Relaxed structures: Pm-3m SmRh(100) on I4/m Hf5Te4(110)

10 cells of SmRh(100) on 4 of Hf5Te4(110), with [012] along [001]; the film is strained by −2.7% and −2.8% in the plane and +2.6% along its normal. The learned potential PET-MAD placed the film on the substrate, for up to three pairs of terminations. DFT then relaxed up to 6 Å on each side of the interface, with the rest of the substrate held and the rest of the film rigid, and the same atoms of each slab alone.

The interface (40 Hf, 40 Rh, 40 Sm and 32 Te atoms), relaxed in r2SCAN+rVV10:
152
Lattice="-7.5469 0 0 0 -15.0812 0 0 0 40.32" pbc="T T F"
Te -5.662 -9.242 6.979
Te -1.888 -9.242 6.979
Te -3.775 -1.701 6.979
Te -0.001 -1.701 6.979
Hf -5.664 -14.652 7.397
Hf -1.891 -14.652 7.397
Hf -3.777 -7.111 7.397
Hf -0.004 -7.111 7.397
Te -3.774 -12.519 7.698
Te -0.001 -12.519 7.698
Te -5.661 -4.979 7.698
Te -1.887 -4.979 7.698
Hf -3.774 -9.988 9.081
Hf 0 -9.988 9.081
Hf -5.66 -2.447 9.081
Hf -1.887 -2.447 9.081
Hf -5.664 -7.547 9.59
Hf -1.891 -7.547 9.59
Hf -3.777 -0.007 9.59
Hf -0.004 -0.007 9.59
Hf -5.66 -12.655 9.949
Hf -1.887 -12.655 9.949
Hf -3.773 -5.115 9.949
Hf 0 -5.115 9.949
Te -5.66 -10.077 11.301
Te -1.887 -10.077 11.301
Te -3.773 -2.537 11.301
Te 0 -2.537 11.301
Hf -3.773 -7.977 11.968
Hf 0 -7.977 11.968
Hf -5.66 -0.436 11.968
Hf -1.887 -0.436 11.968
Te -3.774 -13.32 12.077
Te 0 -13.32 12.077
Te -5.66 -5.779 12.077
Te -1.887 -5.779 12.077
Te -3.773 -9.302 14.544
Te 0 -9.302 14.544
Te -5.66 -1.761 14.544
Te -1.887 -1.761 14.544
Hf -3.773 -14.645 14.653
Hf 0 -14.645 14.653
Hf -5.66 -7.104 14.653
Hf -1.887 -7.104 14.653
Te -5.656 -12.55 15.271
Te -3.744 -5.016 15.274
Te -0.013 -5.02 15.349
Te -1.889 -12.573 15.509
Hf -1.88 -9.919 16.608
Hf -3.805 -2.481 16.622
Hf -0.006 -2.458 16.634
Hf -5.607 -9.966 16.66
Hf -5.656 -0.057 17.04
Hf -7.522 -7.557 17.127
Hf -3.75 -7.523 17.138
Hf -1.986 -0.025 17.115
Hf -5.596 -5.107 17.459
Hf -7.31 -12.768 17.628
Hf -1.933 -5.146 17.564
Hf -4.013 -12.719 17.652
Te -1.911 -2.477 18.746
Te -0.003 -10.172 18.753
Te -3.688 -10.053 18.832
Te -5.679 -2.566 18.86
Te -7.405 -5.775 19.537
Te -1.924 -13.256 19.586
Hf -7.451 -0.359 19.595
Te -3.798 -5.897 19.76
Hf -4.301 -0.205 19.774
Hf -1.674 -8.114 19.903
Hf -5.693 -8.242 19.958
Te -5.676 -12.716 20.12
Rh -5.399 -4.12 21.044
Rh -2.176 -0.524 21.018
Rh -4.807 -10.487 21.256
Rh -0.032 -9.5 21.423
Rh -1.658 -5.845 21.416
Rh -7.393 -2.278 21.461
Sm -2.597 -3.275 21.589
Rh -6.123 -14.768 21.708
Rh -3.542 -8.055 21.694
Rh -6.463 -6.725 21.886
Rh -1.544 -13.102 22.152
Sm -2.507 -10.635 22.97
Sm -3.875 -13.804 23.248
Sm -6.842 -12.152 23.214
Sm -5.132 -1.858 23.239
Sm -4.099 -5.787 23.318
Sm -7.308 -4.435 23.323
Sm -1.125 -7.656 23.441
Sm -5.544 -9.034 23.482
Sm -0.883 -0.459 23.468
Rh -6.158 -14.481 25.012
Rh -4.656 -11.463 25.041
Rh -1.641 -12.919 25.067
Rh -0.268 -9.988 25.068
Rh -3.281 -8.376 25.124
Rh -6.299 -6.765 25.081
Rh -1.785 -5.338 25.156
Rh -4.752 -3.83 25.206
Rh -3.22 -0.848 25.182
Rh -0.103 -2.402 25.251
Sm -3.969 -13.669 26.854
Sm -6.987 -12.161 26.854
Sm -2.459 -10.653 26.854
Sm -5.478 -9.145 26.854
Sm -0.95 -7.637 26.854
Sm -3.969 -6.129 26.854
Sm -6.987 -4.621 26.854
Sm -2.459 -3.112 26.854
Sm -5.478 -1.604 26.854
Sm -0.95 -0.096 26.854
Rh -6.233 -14.423 28.633
Rh -1.705 -12.915 28.633
Rh -4.723 -11.407 28.633
Rh -0.195 -9.899 28.633
Rh -3.214 -8.391 28.633
Rh -6.233 -6.883 28.633
Rh -1.705 -5.375 28.633
Rh -4.723 -3.866 28.633
Rh -0.195 -2.358 28.633
Rh -3.214 -0.85 28.633
Sm -3.966 -13.669 30.303
Sm -6.985 -12.161 30.303
Sm -2.457 -10.653 30.303
Sm -5.476 -9.145 30.303
Sm -0.948 -7.637 30.303
Sm -3.966 -6.129 30.303
Sm -6.985 -4.621 30.303
Sm -2.457 -3.113 30.303
Sm -5.476 -1.605 30.303
Sm -0.948 -0.096 30.303
Rh -6.234 -14.427 32.112
Rh -1.706 -12.919 32.112
Rh -4.724 -11.411 32.112
Rh -0.196 -9.903 32.112
Rh -3.215 -8.395 32.112
Rh -6.234 -6.887 32.112
Rh -1.706 -5.379 32.112
Rh -4.724 -3.87 32.112
Rh -0.196 -2.362 32.112
Rh -3.215 -0.854 32.112
Sm -3.965 -13.672 33.687
Sm -6.984 -12.164 33.687
Sm -2.455 -10.656 33.687
Sm -5.474 -9.148 33.687
Sm -0.946 -7.64 33.687
Sm -3.965 -6.132 33.687
Sm -6.984 -4.624 33.687
Sm -2.455 -3.116 33.687
Sm -5.474 -1.607 33.687
Sm -0.946 -0.099 33.687

The strained slab of Pm-3m SmRh(100) alone (40 Rh and 40 Sm atoms), relaxed in r2SCAN+rVV10:
80
Lattice="-7.5469 0 0 0 -15.0812 0 0 0 25.6" pbc="T T F"
Rh -6.073 -14.473 6.852
Rh -1.545 -12.965 6.852
Rh -4.563 -11.457 6.852
Rh -0.035 -9.949 6.852
Rh -3.054 -8.441 6.852
Rh -6.073 -6.933 6.852
Rh -1.545 -5.424 6.852
Rh -4.563 -3.916 6.852
Rh -0.035 -2.408 6.852
Rh -3.054 -0.9 6.852
Sm -3.808 -13.719 8.217
Sm -6.827 -12.211 8.217
Sm -2.299 -10.703 8.217
Sm -5.318 -9.194 8.217
Sm -0.789 -7.686 8.217
Sm -3.808 -6.178 8.217
Sm -6.827 -4.67 8.217
Sm -2.299 -3.162 8.217
Sm -5.318 -1.654 8.217
Sm -0.789 -0.146 8.217
Rh -6.072 -14.472 10.042
Rh -1.544 -12.964 10.042
Rh -4.563 -11.456 10.042
Rh -0.035 -9.948 10.042
Rh -3.054 -8.44 10.042
Rh -6.072 -6.931 10.042
Rh -1.544 -5.423 10.042
Rh -4.563 -3.915 10.042
Rh -0.035 -2.407 10.042
Rh -3.054 -0.899 10.042
Sm -3.808 -13.717 11.765
Sm -6.827 -12.209 11.765
Sm -2.299 -10.701 11.765
Sm -5.317 -9.193 11.765
Sm -0.789 -7.685 11.765
Sm -3.808 -6.177 11.765
Sm -6.827 -4.669 11.765
Sm -2.299 -3.16 11.765
Sm -5.317 -1.652 11.765
Sm -0.789 -0.144 11.765
Rh -6.072 -14.471 13.544
Rh -1.544 -12.963 13.544
Rh -4.563 -11.455 13.544
Rh -0.034 -9.947 13.544
Rh -3.053 -8.439 13.544
Rh -6.072 -6.931 13.544
Rh -1.544 -5.423 13.544
Rh -4.563 -3.914 13.544
Rh -0.034 -2.406 13.544
Rh -3.053 -0.898 13.544
Sm -3.806 -13.717 15.214
Sm -6.824 -12.209 15.214
Sm -2.296 -10.701 15.214
Sm -5.315 -9.193 15.214
Sm -0.787 -7.685 15.214
Sm -3.806 -6.177 15.214
Sm -6.824 -4.669 15.214
Sm -2.296 -3.161 15.214
Sm -5.315 -1.653 15.214
Sm -0.787 -0.144 15.214
Rh -6.073 -14.475 17.023
Rh -1.545 -12.967 17.023
Rh -4.564 -11.459 17.023
Rh -0.035 -9.951 17.023
Rh -3.054 -8.443 17.023
Rh -6.073 -6.935 17.023
Rh -1.545 -5.427 17.023
Rh -4.564 -3.918 17.023
Rh -0.035 -2.41 17.023
Rh -3.054 -0.902 17.023
Sm -3.804 -13.72 18.599
Sm -6.823 -12.212 18.599
Sm -2.294 -10.704 18.599
Sm -5.313 -9.196 18.599
Sm -0.785 -7.688 18.599
Sm -3.804 -6.18 18.599
Sm -6.823 -4.672 18.599
Sm -2.294 -3.164 18.599
Sm -5.313 -1.655 18.599
Sm -0.785 -0.147 18.599

The interface (40 Hf, 40 Rh, 40 Sm and 32 Te atoms), relaxed in r2SCAN+rVV10:
152
Lattice="-7.5469 0 0 0 -15.0812 0 0 0 40.32" pbc="T T F"
Te -5.662 -9.242 6.772
Te -1.888 -9.242 6.772
Te -3.775 -1.701 6.772
Te -0.001 -1.701 6.772
Hf -5.664 -14.652 7.19
Hf -1.891 -14.652 7.19
Hf -3.777 -7.111 7.19
Hf -0.004 -7.111 7.19
Te -3.774 -12.519 7.491
Te -0.001 -12.519 7.491
Te -5.661 -4.979 7.491
Te -1.887 -4.979 7.491
Hf -3.774 -9.988 8.874
Hf 0 -9.988 8.874
Hf -5.66 -2.447 8.874
Hf -1.887 -2.447 8.874
Hf -5.664 -7.547 9.383
Hf -1.891 -7.547 9.383
Hf -3.777 -0.007 9.383
Hf -0.004 -0.007 9.383
Hf -5.66 -12.655 9.742
Hf -1.887 -12.655 9.742
Hf -3.773 -5.115 9.742
Hf 0 -5.115 9.742
Te -5.66 -10.077 11.095
Te -1.887 -10.077 11.095
Te -3.773 -2.537 11.095
Te 0 -2.537 11.095
Hf -3.773 -7.977 11.761
Hf 0 -7.977 11.761
Hf -5.66 -0.436 11.761
Hf -1.887 -0.436 11.761
Te -3.774 -13.32 11.87
Te 0 -13.32 11.87
Te -5.66 -5.779 11.87
Te -1.887 -5.779 11.87
Te -3.773 -9.302 14.337
Te 0 -9.302 14.337
Te -5.66 -1.761 14.337
Te -1.887 -1.761 14.337
Hf -3.773 -14.645 14.446
Hf 0 -14.645 14.446
Hf -5.66 -7.104 14.446
Hf -1.887 -7.104 14.446
Te -3.734 -4.989 15.035
Te -5.68 -12.524 15.136
Te -1.914 -12.537 15.071
Te -7.543 -4.976 15.18
Hf -5.579 -9.95 16.493
Hf -1.922 -9.983 16.463
Hf -3.712 -2.441 16.506
Hf -0.122 -2.402 16.51
Hf -5.688 -15.063 16.824
Hf -7.531 -7.508 16.806
Hf -1.94 -15.08 16.885
Hf -3.711 -7.516 16.886
Hf -0.092 -12.66 17.286
Hf -3.769 -12.53 17.303
Hf -5.493 -5.094 17.273
Hf -1.973 -4.991 17.35
Te -7.538 -10.196 18.633
Te -5.704 -2.633 18.655
Te -3.685 -9.934 18.809
Te -1.965 -2.357 18.936
Hf -5.84 -7.975 19.079
Hf -1.502 -7.907 19.132
Hf -4.17 -0.367 19.174
Hf -7.352 -0.336 19.165
Te -7.436 -5.538 19.345
Te -2.03 -13.458 19.418
Te -5.739 -13.044 19.451
Te -3.694 -6 19.593
Sm -4.117 -11.484 21.837
Sm -4.072 -3.422 21.836
Sm -7.274 -9.507 21.94
Sm -7.219 -2.438 21.904
Sm -3.085 -8.347 22.005
Sm -1.458 -5.45 22.037
Sm -2.326 -0.504 21.961
Sm -0.758 -12.677 22.114
Sm -5.868 -6.477 22.074
Sm -5.548 -14.592 22.176
Rh -1.908 -2.993 23.537
Rh -1.931 -10.513 23.608
Rh -3.294 -13.45 23.682
Rh -6.26 -11.92 23.704
Rh -5.062 -9.055 23.727
Rh -0.516 -7.497 23.745
Rh -3.591 -5.973 23.707
Rh -6.449 -4.389 23.733
Rh -0.306 -15.001 23.806
Rh -4.923 -1.609 23.787
Sm -4.152 -11.263 25.486
Sm -7.223 -9.743 25.506
Sm -2.728 -8.256 25.509
Sm -1.191 -5.241 25.514
Sm -4.16 -3.714 25.502
Sm -7.222 -2.226 25.522
Sm -2.655 -0.684 25.487
Sm -5.652 -14.281 25.569
Sm -1.117 -12.745 25.552
Sm -5.729 -6.721 25.552
Rh -0.408 -15.028 27.288
Rh -3.427 -13.52 27.288
Rh -6.446 -12.012 27.288
Rh -1.918 -10.504 27.288
Rh -4.937 -8.995 27.288
Rh -0.408 -7.487 27.288
Rh -3.427 -5.979 27.288
Rh -6.446 -4.471 27.288
Rh -1.918 -2.963 27.288
Rh -4.937 -1.455 27.288
Sm -5.691 -14.274 29.067
Sm -1.163 -12.766 29.067
Sm -4.182 -11.258 29.067
Sm -7.201 -9.75 29.067
Sm -2.672 -8.242 29.067
Sm -5.691 -6.733 29.067
Sm -1.163 -5.225 29.067
Sm -4.182 -3.717 29.067
Sm -7.201 -2.209 29.067
Sm -2.672 -0.701 29.067
Rh -0.41 -15.03 30.709
Rh -3.428 -13.522 30.709
Rh -6.447 -12.014 30.709
Rh -1.919 -10.506 30.709
Rh -4.938 -8.998 30.709
Rh -0.41 -7.489 30.709
Rh -3.428 -5.981 30.709
Rh -6.447 -4.473 30.709
Rh -1.919 -2.965 30.709
Rh -4.938 -1.457 30.709
Sm -5.693 -14.281 32.499
Sm -1.165 -12.773 32.499
Sm -4.184 -11.265 32.499
Sm -7.203 -9.757 32.499
Sm -2.675 -8.249 32.499
Sm -5.693 -6.74 32.499
Sm -1.165 -5.232 32.499
Sm -4.184 -3.724 32.499
Sm -7.203 -2.216 32.499
Sm -2.675 -0.708 32.499
Rh -0.411 -15.036 33.834
Rh -3.43 -13.528 33.834
Rh -6.449 -12.02 33.834
Rh -1.921 -10.511 33.834
Rh -4.94 -9.003 33.834
Rh -0.411 -7.495 33.834
Rh -3.43 -5.987 33.834
Rh -6.449 -4.479 33.834
Rh -1.921 -2.971 33.834
Rh -4.94 -1.463 33.834

The strained slab of Pm-3m SmRh(100) alone (40 Rh and 40 Sm atoms), relaxed in r2SCAN+rVV10:
80
Lattice="-7.5469 0 0 0 -15.0812 0 0 0 25.6" pbc="T T F"
Sm -5.749 -14.202 6.816
Sm -1.22 -12.693 6.816
Sm -4.239 -11.187 6.817
Sm -7.256 -9.677 6.815
Sm -2.73 -8.171 6.815
Sm -5.748 -6.66 6.815
Sm -1.221 -5.153 6.817
Sm -4.238 -3.644 6.816
Sm -7.257 -2.139 6.816
Sm -2.728 -0.628 6.815
Rh -0.466 -14.956 8.383
Rh -3.484 -13.449 8.384
Rh -6.504 -11.939 8.384
Rh -1.974 -10.431 8.383
Rh -4.994 -8.923 8.384
Rh -0.467 -7.416 8.383
Rh -3.485 -5.908 8.384
Rh -6.503 -4.4 8.384
Rh -1.976 -2.89 8.385
Rh -4.994 -1.382 8.383
Sm -5.75 -14.201 10.289
Sm -1.222 -12.693 10.289
Sm -4.24 -11.185 10.289
Sm -7.259 -9.677 10.288
Sm -2.731 -8.169 10.288
Sm -5.75 -6.661 10.288
Sm -1.222 -5.152 10.289
Sm -4.24 -3.644 10.289
Sm -7.259 -2.136 10.288
Sm -2.731 -0.628 10.288
Rh -0.467 -14.954 12.051
Rh -3.486 -13.446 12.051
Rh -6.505 -11.938 12.051
Rh -1.976 -10.43 12.051
Rh -4.995 -8.922 12.051
Rh -0.467 -7.414 12.051
Rh -3.486 -5.906 12.051
Rh -6.505 -4.398 12.051
Rh -1.976 -2.889 12.051
Rh -4.995 -1.381 12.051
Sm -5.75 -14.2 13.83
Sm -1.222 -12.692 13.83
Sm -4.24 -11.184 13.83
Sm -7.259 -9.676 13.83
Sm -2.731 -8.168 13.83
Sm -5.75 -6.66 13.83
Sm -1.222 -5.152 13.83
Sm -4.24 -3.643 13.83
Sm -7.259 -2.135 13.83
Sm -2.731 -0.627 13.83
Rh -0.468 -14.957 15.472
Rh -3.487 -13.448 15.472
Rh -6.506 -11.94 15.472
Rh -1.977 -10.432 15.472
Rh -4.996 -8.924 15.472
Rh -0.468 -7.416 15.472
Rh -3.487 -5.908 15.472
Rh -6.506 -4.4 15.472
Rh -1.977 -2.892 15.472
Rh -4.996 -1.383 15.472
Sm -5.752 -14.207 17.262
Sm -1.224 -12.699 17.262
Sm -4.242 -11.191 17.262
Sm -7.261 -9.683 17.262
Sm -2.733 -8.175 17.262
Sm -5.752 -6.667 17.262
Sm -1.224 -5.159 17.262
Sm -4.242 -3.651 17.262
Sm -7.261 -2.143 17.262
Sm -2.733 -0.634 17.262
Rh -0.47 -14.962 18.598
Rh -3.489 -13.454 18.598
Rh -6.508 -11.946 18.598
Rh -1.979 -10.438 18.598
Rh -4.998 -8.93 18.598
Rh -0.47 -7.422 18.598
Rh -3.489 -5.914 18.598
Rh -6.508 -4.405 18.598
Rh -1.979 -2.897 18.598
Rh -4.998 -1.389 18.598
